Relaxed surfaces of Sr3Ir8Si8KNa (Cmmm)

Miller indices refer to the conventional cell with roughly a = 5.8 Å, b = 47.0 Å, c = 5.8 Å. A slab's termination, or an adsorbate's site, needn't be the most stable one. Unless it was free, the lattice is the bulk crystal's, which may come from another functional.

A (131) slab (48 Ir, 6 K, 6 Na, 48 Si and 18 Sr atoms), relaxed in r2SCAN+rVV10:
126
Lattice="8.2322 0 0 2.0578 23.8971 0 0 0 27.5376" pbc="T T F"
Na 8.184 4.992 7.638
Ir 8.248 12.633 7.847
Ir 4.126 12.617 7.851
Si 2.075 13.735 7.936
Si 6.182 13.721 7.937
K 3.993 6.513 8.049
Si 8.226 22.336 7.967
Si 4.107 22.35 7.962
Si 2.068 16.258 8.625
Si 6.18 16.254 8.626
Ir 2.05 22.737 8.671
Ir 6.166 22.725 8.671
Sr 2.056 1.494 8.919
Sr 6.144 1.487 8.917
Ir 4.123 17.166 9.226
Ir 8.239 17.161 9.225
Si 4.124 10.801 9.275
Si 8.254 10.84 9.278
Sr 2.058 19.691 9.312
Sr 6.173 19.686 9.309
Ir 2.077 11.924 9.672
Ir 6.184 11.906 9.669
Ir 4.096 3.681 10.043
Si 2.039 4.674 10.009
Si 6.148 4.682 9.987
Ir 8.209 3.672 10.065
Sr 4.129 14.336 10.319
Sr 8.241 14.337 10.318
Ir 4.108 22.255 10.538
Ir 8.225 22.253 10.537
K 6.223 8.504 10.676
Na 2.078 9.026 10.893
Si 2.049 23.382 10.913
Si 6.166 23.382 10.911
Ir 2.064 16.768 11.129
Ir 6.179 16.767 11.128
Si 4.121 17.912 11.426
Si 8.237 17.909 11.425
Si 4.103 1.985 11.637
Si 8.216 1.967 11.65
Ir 4.131 11.247 11.622
Ir 8.248 11.261 11.622
Ir 2.038 3.12 11.955
Ir 6.162 3.126 11.954
Si 2.077 12.4 11.98
Si 6.184 12.39 11.975
Si 4.111 20.442 12.087
Si 8.228 20.44 12.086
Na 4.115 5.418 12.41
K 8.215 5.877 12.483
Ir 2.052 21.58 12.47
Ir 6.168 21.581 12.469
Si 2.068 15.019 12.753
Si 6.181 15.021 12.754
Ir 4.123 16.168 13.09
Ir 8.24 16.166 13.09
Sr 2.051 0.141 13.225
Sr 6.16 0.141 13.223
Si 4.134 9.495 13.289
Si 8.249 9.514 13.289
Ir 2.078 10.657 13.583
Ir 6.188 10.652 13.587
Sr 2.059 18.58 13.769
Sr 6.175 18.58 13.769
Ir 4.104 2.61 13.95
Ir 8.214 2.605 13.954
Si 2.043 3.748 14.248
Si 6.158 3.767 14.249
Sr 4.132 13.121 14.315
Sr 8.241 13.122 14.313
Ir 4.11 20.994 14.448
Ir 8.226 20.991 14.447
Si 2.05 22.14 14.785
Si 6.168 22.138 14.784
K 2.076 7.386 15.054
Na 6.177 7.844 15.127
Ir 2.065 15.579 15.068
Ir 6.181 15.579 15.069
Si 4.122 16.719 15.452
Si 8.238 16.718 15.451
Si 4.108 0.873 15.563
Si 8.215 0.862 15.558
Ir 4.13 10.137 15.584
Ir 8.253 10.143 15.583
Ir 2.044 2.002 15.915
Ir 6.161 2.016 15.916
Si 2.076 11.296 15.888
Si 6.189 11.277 15.901
Si 8.229 19.247 16.112
Si 4.113 19.251 16.112
Ir 2.053 20.392 16.409
Ir 6.17 20.392 16.409
Na 8.214 4.236 16.645
Si 2.069 13.777 16.624
Si 6.183 13.778 16.627
K 4.069 4.758 16.862
Ir 4.125 14.907 17.001
Ir 8.242 14.905 17
Sr 4.109 22.822 17.219
Sr 8.221 22.823 17.218
Si 8.253 8.589 17.529
Ir 2.082 9.591 17.472
Ir 6.196 9.582 17.495
Si 4.144 8.581 17.551
Ir 8.215 1.339 17.866
Ir 4.108 1.356 17.869
Sr 2.06 17.468 18.225
Sr 6.176 17.473 18.229
Si 2.038 2.423 18.259
Si 6.168 2.461 18.262
Ir 4.111 19.999 18.312
Ir 8.226 19.993 18.312
Sr 4.148 11.776 18.621
Sr 8.236 11.769 18.619
Ir 2.067 14.422 18.866
Ir 6.183 14.435 18.866
Si 2.05 20.901 18.912
Si 6.17 20.906 18.912
K 6.299 6.749 19.489
Si 4.124 14.824 19.57
Si 8.242 14.809 19.575
Si 2.043 23.425 19.602
Si 6.167 23.439 19.601
Ir 2.044 0.63 19.69
Ir 6.166 0.646 19.687
Na 2.108 8.27 19.9

A (041) slab (32 Ir, 4 K, 4 Na, 32 Si and 12 Sr atoms), relaxed in r2SCAN+rVV10 with the first 38 atoms held:
84
Lattice="5.8212 0 0 2.9106 25.855 0 0 0 25.6582" pbc="T T F"
Si 5.821 19.391 10.906
Ir 1.455 3.661 11.129
Ir 4.367 3.661 11.129
K 5.821 6.816 11.084
Si 5.821 13.437 11.163
Sr 5.821 0.699 11.258
Ir 4.366 23.589 11.394
Ir 7.277 23.589 11.394
Sr 2.911 20.613 11.522
Ir 4.366 17.637 11.65
Ir 7.277 17.637 11.65
Sr 2.911 14.672 11.786
Si 2.911 1.934 11.881
Ir 1.456 11.71 11.915
Ir 4.365 11.71 11.915
K 2.911 8.555 11.96
Si 5.821 21.835 12.138
Si 5.821 15.899 12.405
Si 5.821 9.983 12.681
Si 5.821 4.108 12.977
Si 2.911 24.019 13.239
Na 2.911 5.121 13.489
Si 2.911 18.078 13.503
Ir 1.455 2.356 13.717
Ir 4.367 2.356 13.717
Si 2.911 12.114 13.756
Sr 5.821 25.244 13.857
Ir 4.366 22.279 13.991
Ir 7.277 22.279 13.991
Sr 5.821 19.303 14.121
Ir 4.366 16.326 14.25
Ir 7.277 16.326 14.25
Sr 5.821 13.361 14.384
Si 5.821 0.636 14.486
Ir 1.456 10.394 14.524
Ir 4.365 10.394 14.524
Si 2.911 20.527 14.738
Na 5.821 7.629 14.753
Na 2.911 6.494 6.589
Si 5.821 6.514 7.753
Si 5.821 0.858 8.173
Sr 2.911 2.195 8.152
Si 2.911 20.688 8.346
Ir 1.447 4.97 8.613
Ir 4.374 4.97 8.613
Sr 5.821 22.08 8.563
Si 2.911 14.87 8.654
Sr 5.821 16.168 8.763
Ir 4.364 25.084 8.947
Ir 7.278 25.084 8.947
Na 5.821 10.541 9.131
Si 5.821 3.242 9.24
Ir 4.361 19.09 9.157
Ir 7.281 19.09 9.157
Ir 4.358 13.237 9.414
Ir 7.285 13.237 9.414
Si 2.911 23.291 9.503
Si 2.911 17.301 9.75
Si 2.911 11.497 10.019
Si 2.911 5.391 10.351
Si 5.821 25.403 10.708
Si 2.911 14.512 14.936
Si 2.911 8.611 15.282
Si 2.911 2.575 15.6
Si 5.821 22.622 15.892
Si 5.821 16.632 16.141
Ir 1.464 0.841 16.228
Ir 4.357 0.841 16.228
Si 5.821 10.796 16.413
Ir 4.37 20.834 16.487
Ir 7.272 20.834 16.487
Ir 4.369 14.838 16.697
Ir 7.273 14.838 16.697
K 5.821 4.002 16.8
Sr 2.911 23.761 16.862
Ir 1.459 9.067 17.028
Ir 4.362 9.067 17.028
Si 5.821 25.068 16.993
Sr 2.911 17.844 17.073
Si 5.821 19.236 17.295
Sr 2.911 11.884 17.398
Si 5.821 13.209 17.474
Si 5.821 7.533 17.885
K 2.911 7.773 19.7

A (170) slab (48 Ir, 6 K, 6 Na, 48 Si and 18 Sr atoms), relaxed in r2SCAN+rVV10 with the first 71 atoms held:
126
Lattice="5.8209 0 0 0 30.7905 0 0 0 31.4449" pbc="T T F"
K 0 7.949 12.145
Si 0 29.823 12.25
Ir 1.461 14.394 12.278
Ir 4.36 14.394 12.278
Si 2.91 3.024 12.609
Si 2.91 16.26 12.574
Sr 2.91 25.037 12.591
Ir 1.461 4.889 12.905
Ir 4.36 4.889 12.905
Si 0 20.252 12.933
K 0 11.335 13.038
Si 2.91 6.775 13.181
Ir 1.454 22.125 13.22
Ir 4.366 22.125 13.22
Sr 0 1.987 13.524
Si 0 24.011 13.497
Sr 2.91 19.223 13.841
Si 2.91 27.991 13.866
Ir 1.454 29.875 14.145
Ir 4.366 29.875 14.145
Si 0 14.46 14.162
Si 2.91 0.956 14.434
Ir 1.461 16.321 14.462
Ir 4.36 16.321 14.462
Na 2.91 9.552 14.612
Si 0 4.96 14.783
Si 0 18.176 14.765
Sr 0 26.963 14.774
Na 2.91 13.583 14.936
Ir 1.461 6.814 15.086
Ir 4.36 6.814 15.086
Si 2.91 22.18 15.113
Si 0 8.675 15.385
Ir 1.454 24.051 15.403
Ir 4.366 24.051 15.403
Sr 2.91 3.913 15.707
Si 2.91 25.935 15.681
Sr 0 21.149 16.023
Si 0 29.915 16.05
Ir 1.454 1.01 16.327
Ir 4.366 1.01 16.327
Si 2.91 16.361 16.367
K 0 11.801 16.509
Si 0 2.884 16.615
Ir 1.461 18.246 16.643
Ir 4.36 18.246 16.643
Si 2.91 20.111 16.939
Si 2.91 6.876 16.973
Sr 2.91 28.889 16.956
Ir 1.461 8.741 17.269
Ir 4.36 8.741 17.269
Si 0 24.103 17.297
K 0 15.187 17.403
Si 2.91 10.627 17.545
Ir 1.454 25.977 17.585
Ir 4.366 25.977 17.585
Sr 0 5.839 17.889
Si 0 27.863 17.862
Si 2.91 1.053 18.231
Sr 2.91 23.075 18.205
Ir 1.454 2.936 18.509
Ir 4.366 2.936 18.509
Si 0 18.312 18.527
Si 2.91 4.808 18.799
Ir 1.461 20.173 18.826
Ir 4.36 20.173 18.826
Na 2.91 13.404 18.976
Sr 0 0.024 19.138
Si 0 8.812 19.147
Si 0 22.028 19.129
Na 2.91 17.435 19.3
K 0 3.337 7.356
Si 2.91 29.769 8.401
Ir 1.461 0.734 8.763
Ir 4.36 0.734 8.763
Sr 0 28.547 8.82
Si 2.91 2.568 8.865
Si 2.91 24.113 9.571
Ir 1.451 25.859 9.96
Ir 4.37 25.859 9.96
Sr 0 22.829 10.101
Si 2.91 27.735 10.058
Na 2.91 5.504 10.239
Si 0 0.954 10.534
Ir 1.452 2.882 10.733
Ir 4.369 2.882 10.733
Si 2.91 18.276 10.879
Si 0 4.738 11.02
Sr 0 16.992 11.2
Ir 1.472 20.057 11.19
Ir 4.349 20.057 11.19
Si 2.91 21.943 11.306
Sr 2.91 -0.002 11.391
Si 0 26.019 11.755
Si 2.91 12.681 11.917
Ir 1.449 27.941 11.964
Ir 4.372 27.941 11.964
Ir 1.467 10.652 19.35
Ir 4.354 10.652 19.35
Si 2.91 26.057 19.482
Si 0 12.349 19.799
Ir 1.458 27.922 19.765
Ir 4.363 27.922 19.765
Si 2.91 29.841 19.975
Sr 0 25.062 20.337
Si 0 3.115 20.427
Ir 1.437 5.003 20.54
Ir 4.383 5.003 20.54
Sr 2.91 8.063 20.507
Si 2.91 20.315 20.716
Si 0 6.786 20.849
Ir 1.454 22.168 21.006
Ir 4.367 22.168 21.006
Si 2.91 24.105 21.195
Sr 2.91 2.24 21.636
Si 0 28.122 21.674
Ir 1.459 29.999 21.769
Ir 4.362 29.999 21.769
K 0 19.099 21.905
Si 0 0.955 22.157
Si 0 22.494 22.886
Sr 2.91 27.307 22.914
Ir 1.451 24.326 22.968
Ir 4.37 24.326 22.968
Si 0 26.084 23.32
Na 2.91 21.867 23.805

A (170) slab (80 Ir, 10 K, 10 Na, 80 Si and 30 Sr atoms), relaxed in r2SCAN+rVV10 with the first 71 atoms held:
210
Lattice="5.8209 0 0 0 30.7905 0 0 0 40.1739" pbc="T T F"
K 0 11.801 16.509
Si 0 2.884 16.615
Ir 1.461 18.246 16.643
Ir 4.36 18.246 16.643
Si 2.91 20.111 16.939
Si 2.91 6.876 16.973
Sr 2.91 28.889 16.956
Ir 1.461 8.741 17.269
Ir 4.36 8.741 17.269
Si 0 24.103 17.297
K 0 15.187 17.403
Si 2.91 10.627 17.545
Ir 1.454 25.977 17.585
Ir 4.366 25.977 17.585
Sr 0 5.839 17.889
Si 0 27.863 17.862
Si 2.91 1.053 18.231
Sr 2.91 23.075 18.205
Ir 1.454 2.936 18.509
Ir 4.366 2.936 18.509
Si 0 18.312 18.527
Si 2.91 4.808 18.799
Ir 1.461 20.173 18.826
Ir 4.36 20.173 18.826
Na 2.91 13.404 18.976
Sr 0 0.024 19.138
Si 0 8.812 19.147
Si 0 22.028 19.129
Na 2.91 17.435 19.3
Ir 1.461 10.666 19.45
Ir 4.36 10.666 19.45
Si 2.91 26.031 19.478
Si 0 12.527 19.75
Ir 1.454 27.903 19.767
Ir 4.366 27.903 19.767
Si 2.91 29.787 20.046
Sr 2.91 7.765 20.071
Si 0 2.977 20.415
Sr 0 25.001 20.388
Ir 1.454 4.862 20.692
Ir 4.366 4.862 20.692
Si 2.91 20.212 20.731
K 0 15.653 20.874
Si 0 6.736 20.979
Ir 1.461 22.098 21.007
Ir 4.36 22.098 21.007
Sr 2.91 1.95 21.321
Si 2.91 10.728 21.338
Si 2.91 23.963 21.303
Ir 1.461 12.593 21.634
Ir 4.36 12.593 21.634
Si 0 27.955 21.662
K 0 19.039 21.767
Si 2.91 14.479 21.91
Ir 1.454 29.829 21.949
Ir 4.366 29.829 21.949
Si 0 0.924 22.226
Sr 0 9.691 22.253
Si 2.91 4.905 22.595
Sr 2.91 26.927 22.57
Ir 1.454 6.788 22.874
Ir 4.366 6.788 22.874
Si 0 22.164 22.891
Si 2.91 8.66 23.163
Ir 1.461 24.025 23.191
Ir 4.36 24.025 23.191
Na 2.91 17.256 23.341
Sr 0 3.876 23.503
Si 0 12.664 23.512
Si 0 25.88 23.494
Na 2.91 21.287 23.665
K 0 3.319 7.401
Si 2.91 29.725 8.412
Ir 1.457 0.686 8.778
Ir 4.364 0.686 8.778
Sr 0 28.496 8.815
Si 2.91 2.518 8.882
Si 2.91 24.082 9.589
Ir 1.453 25.828 9.976
Ir 4.368 25.828 9.976
Sr 0 22.811 10.098
Si 2.91 27.701 10.065
Na 2.91 5.435 10.245
Si 0 0.89 10.556
Ir 1.456 2.813 10.757
Ir 4.365 2.813 10.757
Si 2.91 18.317 10.875
Si 0 4.665 11.019
Sr 0 17.05 11.12
Ir 1.457 20.072 11.231
Ir 4.364 20.072 11.231
Si 2.91 21.948 11.315
Sr 2.91 30.727 11.403
Si 2.91 12.841 11.836
Si 0 25.968 11.771
K 0 7.848 12.017
Ir 1.449 27.895 11.976
Ir 4.372 27.895 11.976
K 0 11.457 12.23
Ir 1.427 14.512 12.315
Ir 4.394 14.512 12.315
Si 0 29.756 12.272
Si 2.91 16.321 12.481
Si 2.91 2.947 12.639
Sr 2.91 24.985 12.62
Ir 1.457 4.823 12.91
Ir 4.363 4.823 12.91
Si 0 20.2 13.018
Si 2.91 6.695 13.191
Ir 1.449 22.124 13.221
Ir 4.372 22.124 13.221
Sr 0 1.941 13.547
Si 0 23.989 13.501
Sr 2.91 19.239 13.873
Si 2.91 27.971 13.864
Si 0 14.493 14.145
Ir 1.456 29.849 14.173
Ir 4.365 29.849 14.173
Si 2.91 0.94 14.444
Ir 1.463 16.398 14.415
Ir 4.358 16.398 14.415
Na 2.91 9.564 14.576
Si 0 4.935 14.795
Na 2.91 13.613 14.813
Si 0 18.204 14.755
Sr 0 26.95 14.789
Ir 1.456 6.799 15.079
Ir 4.365 6.799 15.079
Si 2.91 22.194 15.105
Si 0 8.677 15.364
Ir 1.454 24.056 15.41
Ir 4.367 24.056 15.41
Sr 2.91 3.899 15.715
Si 2.91 25.937 15.681
Sr 0 21.164 16.039
Si 0 29.902 16.072
Ir 1.452 1.002 16.336
Ir 4.369 1.002 16.336
Si 2.91 16.375 16.301
Ir 1.462 14.503 23.807
Ir 4.359 14.503 23.807
Si 2.91 29.885 23.845
Ir 1.457 0.973 24.124
Ir 4.364 0.973 24.124
Si 0 16.355 24.171
Si 2.91 2.861 24.389
Sr 2.91 11.598 24.421
Sr 0 28.864 24.744
Si 0 6.827 24.778
Ir 1.456 8.709 25.051
Ir 4.365 8.709 25.051
Si 2.91 24.102 25.083
Si 0 10.572 25.354
K 0 19.503 25.4
Ir 1.455 25.969 25.382
Ir 4.366 25.969 25.382
Sr 2.91 5.814 25.669
Si 2.91 14.55 25.707
Si 2.91 27.839 25.659
Si 0 1.031 26.016
Ir 1.456 16.366 26.04
Ir 4.364 16.366 26.04
Ir 1.454 2.913 26.288
Ir 4.366 2.913 26.288
Si 2.91 18.274 26.354
K 0 22.832 26.447
Si 0 4.791 26.596
Sr 0 13.53 26.586
Sr 2.91 0.032 26.919
Si 2.91 8.775 26.957
Ir 1.461 10.641 27.237
Ir 4.36 10.641 27.237
Si 0 26.078 27.275
Si 2.91 12.562 27.441
Ir 1.454 27.942 27.549
Ir 4.367 27.942 27.549
Sr 0 7.778 27.84
Si 0 29.81 27.834
Si 0 16.45 27.964
Na 2.91 25.253 28.014
Si 2.91 3.004 28.189
Ir 1.441 18.278 28.15
Ir 4.38 18.278 28.15
Ir 1.462 4.867 28.483
Ir 4.359 4.867 28.483
Si 2.91 6.794 28.686
Si 0 19.961 28.729
Sr 0 2.029 29.058
Si 0 10.816 29.146
Ir 1.454 12.692 29.229
Ir 4.367 12.692 29.229
Sr 2.91 15.724 29.256
Si 2.91 28.082 29.438
Si 0 14.449 29.578
Ir 1.45 29.931 29.715
Ir 4.371 29.931 29.715
Si 2.91 1.068 29.91
Na 2.91 20.103 29.855
Si 0 5.063 30.391
Sr 2.91 9.951 30.363
Ir 1.459 6.935 30.482
Ir 4.362 6.935 30.482
K 0 26.872 30.633
Si 0 8.681 30.87
Sr 2.91 4.259 31.643
Si 0 30.238 31.603
Ir 1.453 1.28 31.687
Ir 4.368 1.28 31.687
Si 0 3.035 32.041
Na 2.91 29.603 32.504
